Relaxed point defects in ZrScN2 (R-3m)

Each is one defect in a periodic cell, named by the atoms that it adds and removes. Nearby atoms may have rearranged, and its site needn't be the most stable one. Unless it was free, the lattice is the bulk crystal's, which may come from another functional.

One N vacancy (N29Sc15Zr15), relaxed in r2SCAN:
59
Lattice="-4.8155 8.3406 0 8.0258 -0.9267 -5.2469 -8.0258 -0.9267 -5.2469" pbc="T T T"
Zr 0.003 -1.849 -10.482
N -1.599 -0.928 -9.175
N 1.599 -0.932 -9.171
N -3.211 1.854 -9.187
N -4.817 4.636 -9.173
N -1.605 4.634 -9.178
Sc -3.209 -0.004 -7.869
Sc -0.001 0.076 -7.917
Sc -4.815 2.79 -7.864
Sc -1.61 2.779 -7.86
Sc 1.61 2.792 -7.861
Sc -6.484 5.52 -7.917
Sc -3.143 5.522 -7.918
N -4.814 0.93 -6.564
N -1.602 0.92 -6.568
N 1.606 0.925 -6.561
N -6.42 3.71 -6.566
N -3.213 3.716 -6.567
N -0.003 3.703 -6.556
N -8.02 6.485 -6.562
N -1.61 6.49 -6.564
N 1.61 6.487 -6.555
Zr -4.811 -0.922 -5.252
Zr 4.812 -0.927 -5.254
Zr -0.003 1.84 -5.253
Zr -6.415 1.852 -5.256
Zr -3.202 1.858 -5.252
Zr 1.609 4.63 -5.253
Zr 4.808 4.629 -5.252
Zr -1.645 -0.9 -5.21
Zr 1.639 -0.903 -5.214
Zr 3.202 1.852 -5.247
Zr -8.024 4.638 -5.242
Zr -4.81 4.584 -5.211
Zr -1.608 4.638 -5.248
N -3.207 -0.001 -3.922
N 0 0.011 -3.922
N 3.207 -0.003 -3.923
N -8.026 2.78 -3.935
N -4.817 2.783 -3.926
N -1.603 2.778 -3.934
N 1.604 2.779 -3.936
N -6.423 5.558 -3.928
N -3.206 5.554 -3.924
N -0.001 5.559 -3.929
Sc -4.815 0.924 -2.629
Sc -1.599 0.925 -2.622
Sc 1.6 0.926 -2.623
Sc -3.208 3.711 -2.619
Sc -0.001 3.698 -2.621
Sc -8.016 6.485 -2.619
Sc -4.817 6.487 -2.632
Sc -1.616 6.486 -2.62
N -3.212 1.858 -1.312
N -0.005 1.854 -1.309
N -4.812 4.633 -1.318
N -1.602 4.628 -1.309
N -3.214 7.415 -1.31
Zr -1.61 2.775 -0.005
